Relaxed structures: Pm-3m ZrIr3(100) on F-43m YNiSb(100)

5 cells of ZrIr3(100) on 4 of YNiSb(100), with [02-1] along [01-1]; the film is strained by +1.2% and +1.2% in the plane and −0.9% along its normal. The learned potential PET-MAD placed the film on the substrate, for up to three pairs of terminations. DFT then relaxed up to 6 Å on each side of the interface, with the rest of the substrate held and the rest of the film rigid, and the same atoms of each slab alone.

The interface (45 Ir, 28 Ni, 28 Sb, 28 Y and 15 Zr atoms), relaxed in r2SCAN+rVV10:
144
Lattice="0 8.9265 0 -8.9265 0 0 0 0 46.08" pbc="T T F"
Ni -6.694 0.003 6.869
Ni -2.23 4.466 6.869
Sb -6.697 2.225 8.003
Sb -2.235 2.242 8.005
Sb -6.698 6.705 8.005
Sb -2.234 6.688 8.003
Y -4.38 0.003 8.051
Y -0.087 0.003 8.051
Y -8.843 4.466 8.051
Y -4.55 4.467 8.051
Ni -4.463 2.234 9.621
Ni 0 2.235 9.621
Ni -4.463 6.698 9.621
Ni 0 6.698 9.621
Sb -4.457 -0.001 11.185
Sb -0.01 0.001 11.186
Y -6.695 2.225 11.183
Y -2.234 2.239 11.183
Sb -8.921 4.463 11.185
Sb -4.474 4.464 11.186
Y -6.697 6.702 11.183
Y -2.232 6.688 11.183
Ni -6.695 0 12.75
Ni -2.232 0 12.75
Ni -6.695 4.463 12.75
Ni -2.232 4.463 12.75
Y -4.463 0 14.328
Y 0 0 14.328
Sb -6.695 2.232 14.328
Sb -2.232 2.232 14.328
Y -4.463 4.463 14.328
Y 0 4.463 14.328
Sb -6.695 6.695 14.328
Sb -2.232 6.695 14.328
Ni -4.463 2.232 15.906
Ni 0 2.232 15.906
Ni -4.463 6.695 15.906
Ni 0 6.695 15.906
Sb -4.463 0 17.484
Sb 0 0 17.484
Y -6.695 2.232 17.484
Y -2.232 2.232 17.484
Sb -4.463 4.463 17.484
Sb 0 4.463 17.484
Y -6.695 6.695 17.484
Y -2.232 6.695 17.484
Ni -6.695 0 19.062
Ni -2.232 0 19.062
Ni -6.695 4.463 19.062
Ni -2.232 4.463 19.062
Y -4.463 0 20.64
Y 0 0 20.64
Sb -6.695 2.232 20.64
Sb -2.232 2.232 20.64
Y -4.463 4.463 20.64
Y 0 4.463 20.64
Sb -6.695 6.695 20.64
Sb -2.232 6.695 20.64
Ni -4.463 2.232 22.218
Ni 0 2.232 22.218
Ni -4.463 6.695 22.218
Ni 0 6.695 22.218
Sb -4.467 0.001 23.831
Y -6.696 2.228 23.765
Y -2.232 2.234 23.763
Sb -8.924 4.468 23.832
Sb -4.461 4.461 23.831
Y -6.706 6.703 23.761
Y -2.222 6.685 23.765
Sb -0.003 8.921 23.828
Ni -6.703 4.464 25.325
Ni -2.226 8.921 25.323
Ni -6.712 0.002 25.397
Ni -2.215 4.463 25.399
Sb -6.883 2.206 26.847
Sb -2.05 2.253 26.836
Sb -6.561 6.73 26.841
Sb -2.367 6.655 26.857
Y -4.376 0.269 27.086
Y -4.551 4.189 27.083
Y -8.8 4.709 27.166
Y -0.123 8.683 27.15
Ni -4.473 6.693 28.079
Ni -0.014 2.23 28.26
Ir -1.962 1.333 29.442
Ir -7.017 3.144 29.448
Ir -4.497 2.233 29.535
Ir -6.301 5.746 29.486
Ir -0.03 6.702 29.488
Ir -2.678 7.659 29.494
Ir -7.922 0.364 29.57
Ir -1.058 4.1 29.565
Ir -3.609 4.906 29.626
Ir -5.37 8.491 29.62
Ir -0.027 2.235 31.323
Ir -3.586 0.436 31.427
Ir -5.393 4.037 31.429
Zr -8.083 4.884 31.435
Ir -1.785 5.868 31.432
Ir -7.195 7.523 31.431
Zr -0.898 8.513 31.44
Zr -6.262 1.38 31.491
Zr -2.718 3.088 31.488
Zr -4.49 6.7 31.452
Ir -8.064 0.452 33.385
Ir -1.801 1.344 33.393
Ir -4.49 2.235 33.41
Ir -7.181 3.127 33.393
Ir -0.917 4.017 33.385
Ir -3.589 4.92 33.401
Ir -6.274 5.795 33.399
Ir -0.027 6.698 33.394
Ir -2.707 7.602 33.398
Ir -5.391 8.477 33.401
Zr -6.277 1.344 35.308
Zr -2.707 3.129 35.308
Zr -8.063 4.914 35.308
Zr -4.492 6.699 35.308
Zr -0.922 8.485 35.308
Ir -3.597 0.449 35.353
Ir -0.026 2.234 35.353
Ir -5.382 4.02 35.353
Ir -1.812 5.805 35.353
Ir -7.167 7.59 35.353
Ir -8.059 0.449 37.316
Ir -1.808 1.342 37.317
Ir -4.488 2.234 37.316
Ir -7.163 3.127 37.317
Ir -0.917 4.02 37.316
Ir -3.593 4.912 37.317
Ir -6.273 5.805 37.316
Ir -0.022 6.698 37.317
Ir -2.703 7.59 37.316
Ir -5.378 8.483 37.317
Ir -3.593 0.448 39.18
Zr -6.274 1.343 39.225
Ir -0.022 2.233 39.18
Zr -2.704 3.129 39.225
Ir -5.378 4.019 39.18
Zr -8.059 4.914 39.225
Ir -1.808 5.804 39.18
Zr -4.489 6.699 39.225
Ir -7.163 7.589 39.18
Zr -0.918 8.485 39.225

The strained slab of Pm-3m ZrIr3(100) alone (45 Ir and 15 Zr atoms), relaxed in r2SCAN+rVV10:
60
Lattice="0 8.9265 0 -8.9265 0 0 0 0 23.04" pbc="T T F"
Ir -8.065 0.449 6.704
Ir -1.816 1.34 6.704
Ir -4.495 2.234 6.704
Ir -7.172 3.126 6.704
Ir -0.924 4.019 6.704
Ir -3.602 4.912 6.704
Ir -6.28 5.805 6.704
Ir -0.031 6.697 6.704
Ir -2.71 7.59 6.704
Ir -5.387 8.481 6.704
Ir -3.602 0.449 8.533
Zr -6.28 1.341 8.549
Ir -0.031 2.234 8.533
Zr -2.709 3.127 8.549
Ir -5.387 4.019 8.533
Zr -8.065 4.912 8.549
Ir -1.816 5.804 8.533
Zr -4.495 6.697 8.549
Ir -7.172 7.59 8.533
Zr -0.924 8.482 8.549
Ir -8.066 0.449 10.52
Ir -1.817 1.342 10.52
Ir -4.495 2.234 10.52
Ir -7.173 3.127 10.52
Ir -0.924 4.019 10.52
Ir -3.602 4.912 10.52
Ir -6.28 5.805 10.52
Ir -0.032 6.698 10.52
Ir -2.71 7.59 10.52
Ir -5.388 8.483 10.52
Zr -6.282 1.343 12.418
Zr -2.712 3.128 12.418
Zr -8.068 4.913 12.418
Zr -4.497 6.699 12.418
Zr -0.926 8.484 12.418
Ir -3.602 0.448 12.463
Ir -0.031 2.233 12.463
Ir -5.387 4.019 12.463
Ir -1.816 5.804 12.463
Ir -7.172 7.589 12.463
Ir -8.064 0.448 14.426
Ir -1.812 1.341 14.427
Ir -4.493 2.234 14.426
Ir -7.168 3.126 14.427
Ir -0.922 4.019 14.426
Ir -3.598 4.912 14.427
Ir -6.278 5.804 14.426
Ir -0.027 6.697 14.427
Ir -2.708 7.59 14.426
Ir -5.383 8.482 14.427
Ir -3.598 0.447 16.29
Zr -6.279 1.343 16.335
Ir -0.027 2.233 16.29
Zr -2.708 3.128 16.335
Ir -5.383 4.018 16.29
Zr -8.064 4.913 16.335
Ir -1.812 5.803 16.29
Zr -4.494 6.698 16.335
Ir -7.168 7.588 16.29
Zr -0.923 8.484 16.335

The interface (45 Ir, 28 Ni, 28 Sb, 28 Y and 15 Zr atoms), relaxed in r2SCAN+rVV10:
144
Lattice="0 8.9265 0 -8.9265 0 0 0 0 46.08" pbc="T T F"
Ni -6.694 0.003 6.764
Ni -2.23 4.466 6.764
Y -4.38 0.003 7.946
Y -0.087 0.003 7.946
Sb -6.697 2.225 7.898
Sb -2.235 2.242 7.9
Y -8.843 4.466 7.946
Y -4.55 4.467 7.946
Sb -6.698 6.705 7.9
Sb -2.234 6.688 7.898
Ni -4.463 2.234 9.516
Ni 0 2.235 9.516
Ni -4.463 6.698 9.516
Ni 0 6.698 9.516
Sb -4.457 -0.001 11.08
Sb -0.01 0.001 11.081
Y -6.695 2.225 11.077
Y -2.234 2.239 11.078
Sb -8.921 4.463 11.08
Sb -4.474 4.464 11.081
Y -6.697 6.702 11.078
Y -2.232 6.688 11.077
Ni -6.695 0 12.645
Ni -2.232 0 12.645
Ni -6.695 4.463 12.645
Ni -2.232 4.463 12.645
Y -4.463 0 14.223
Y 0 0 14.223
Sb -6.695 2.232 14.223
Sb -2.232 2.232 14.223
Y -4.463 4.463 14.223
Y 0 4.463 14.223
Sb -6.695 6.695 14.223
Sb -2.232 6.695 14.223
Ni -4.463 2.232 15.801
Ni 0 2.232 15.801
Ni -4.463 6.695 15.801
Ni 0 6.695 15.801
Sb -4.463 0 17.379
Sb 0 0 17.379
Y -6.695 2.232 17.379
Y -2.232 2.232 17.379
Sb -4.463 4.463 17.379
Sb 0 4.463 17.379
Y -6.695 6.695 17.379
Y -2.232 6.695 17.379
Ni -6.695 0 18.957
Ni -2.232 0 18.957
Ni -6.695 4.463 18.957
Ni -2.232 4.463 18.957
Y -4.463 0 20.535
Y 0 0 20.535
Sb -6.695 2.232 20.535
Sb -2.232 2.232 20.535
Y -4.463 4.463 20.535
Y 0 4.463 20.535
Sb -6.695 6.695 20.535
Sb -2.232 6.695 20.535
Ni -4.463 2.232 22.113
Ni 0 2.232 22.113
Ni -4.463 6.695 22.113
Ni 0 6.695 22.113
Sb -8.918 0.004 23.7
Y -6.687 2.218 23.671
Y -2.241 2.246 23.666
Sb -4.471 4.472 23.691
Sb -0.009 4.461 23.699
Y -6.702 6.696 23.709
Y -2.226 6.695 23.709
Sb -4.457 8.919 23.692
Ni -2.213 0.013 25.195
Ni -6.716 4.452 25.198
Ni -6.658 0.006 25.275
Ni -2.271 4.461 25.27
Y -4.296 0.178 26.847
Sb -6.771 2.132 26.802
Sb -2.158 2.332 26.787
Y -4.631 4.289 26.844
Y -8.913 4.594 26.904
Sb -6.671 6.69 26.904
Sb -2.264 6.701 26.908
Y -0.022 8.802 26.905
Ni -0.007 2.236 28.037
Ni -4.471 6.698 28.026
Ir -4.483 2.241 29.412
Ir -6.223 5.784 29.593
Zr -0.018 6.703 29.612
Ir -2.737 7.628 29.595
Ir -8.122 0.463 29.718
Zr -1.86 1.304 29.68
Zr -7.099 3.181 29.684
Ir -0.837 4.017 29.714
Zr -3.471 4.904 29.75
Zr -5.491 8.504 29.746
Ir -3.611 0.438 31.546
Ir -6.234 1.383 31.549
Ir -2.727 3.098 31.548
Ir -5.35 4.045 31.548
Ir -1.782 5.848 31.548
Ir -4.481 6.705 31.535
Ir -7.178 7.56 31.547
Ir -0.017 2.242 31.581
Ir -8.053 4.937 31.561
Ir -0.907 8.472 31.561
Ir -8.041 0.46 33.531
Zr -1.807 1.339 33.526
Ir -4.48 2.24 33.544
Zr -7.155 3.143 33.526
Ir -0.919 4.022 33.531
Zr -3.588 4.923 33.523
Ir -6.263 5.805 33.54
Zr -0.017 6.705 33.546
Ir -2.698 7.603 33.54
Zr -5.372 8.485 33.523
Ir -3.588 0.455 35.455
Ir -6.266 1.349 35.456
Ir -0.017 2.24 35.455
Ir -2.695 3.134 35.456
Ir -5.373 4.026 35.455
Ir -8.051 4.92 35.456
Ir -1.803 5.811 35.455
Ir -4.481 6.705 35.456
Ir -7.159 7.596 35.455
Ir -0.91 8.49 35.456
Ir -8.051 0.455 37.445
Zr -1.8 1.351 37.402
Ir -4.48 2.24 37.445
Zr -7.156 3.136 37.402
Ir -0.91 4.026 37.445
Zr -3.586 4.921 37.402
Ir -6.266 5.811 37.445
Zr -0.015 6.707 37.402
Ir -2.695 7.596 37.445
Zr -5.371 8.492 37.402
Ir -3.583 0.454 39.251
Ir -6.264 1.346 39.251
Ir -0.012 2.239 39.251
Ir -2.693 3.131 39.251
Ir -5.368 4.024 39.251
Ir -8.049 4.917 39.251
Ir -1.798 5.81 39.251
Ir -4.479 6.702 39.251
Ir -7.154 7.595 39.251
Ir -0.908 8.487 39.251

The strained slab of Pm-3m ZrIr3(100) alone (45 Ir and 15 Zr atoms), relaxed in r2SCAN+rVV10:
60
Lattice="0 8.9265 0 -8.9265 0 0 0 0 23.04" pbc="T T F"
Ir -8.057 0.46 6.806
Zr -1.809 1.353 6.755
Ir -4.486 2.245 6.806
Zr -7.165 3.139 6.755
Ir -0.916 4.03 6.806
Zr -3.594 4.924 6.755
Ir -6.272 5.816 6.806
Zr -0.024 6.709 6.755
Ir -2.701 7.601 6.806
Zr -5.38 8.495 6.755
Ir -3.594 0.46 8.635
Ir -6.272 1.353 8.635
Ir -0.023 2.245 8.635
Ir -2.701 3.138 8.635
Ir -5.379 4.03 8.635
Ir -8.057 4.923 8.635
Ir -1.808 5.816 8.635
Ir -4.487 6.709 8.635
Ir -7.164 7.601 8.635
Ir -0.916 8.494 8.635
Ir -8.057 0.46 10.613
Zr -1.808 1.353 10.62
Ir -4.486 2.245 10.613
Zr -7.164 3.138 10.62
Ir -0.916 4.031 10.613
Zr -3.594 4.924 10.62
Ir -6.272 5.816 10.613
Zr -0.023 6.709 10.62
Ir -2.701 7.601 10.613
Zr -5.379 8.494 10.62
Ir -3.594 0.459 12.538
Ir -6.272 1.353 12.538
Ir -0.023 2.245 12.538
Ir -2.701 3.139 12.538
Ir -5.379 4.03 12.538
Ir -8.057 4.924 12.538
Ir -1.809 5.815 12.538
Ir -4.486 6.709 12.538
Ir -7.165 7.601 12.538
Ir -0.916 8.495 12.538
Ir -8.057 0.459 14.528
Zr -1.806 1.355 14.485
Ir -4.486 2.245 14.528
Zr -7.162 3.14 14.485
Ir -0.915 4.03 14.528
Zr -3.592 4.926 14.485
Ir -6.271 5.815 14.528
Zr -0.021 6.711 14.485
Ir -2.701 7.601 14.528
Zr -5.377 8.496 14.485
Ir -3.589 0.458 16.334
Ir -6.27 1.35 16.334
Ir -0.018 2.243 16.334
Ir -2.699 3.136 16.334
Ir -5.374 4.029 16.334
Ir -8.055 4.921 16.334
Ir -1.804 5.814 16.334
Ir -4.484 6.706 16.334
Ir -7.16 7.599 16.334
Ir -0.914 8.492 16.334
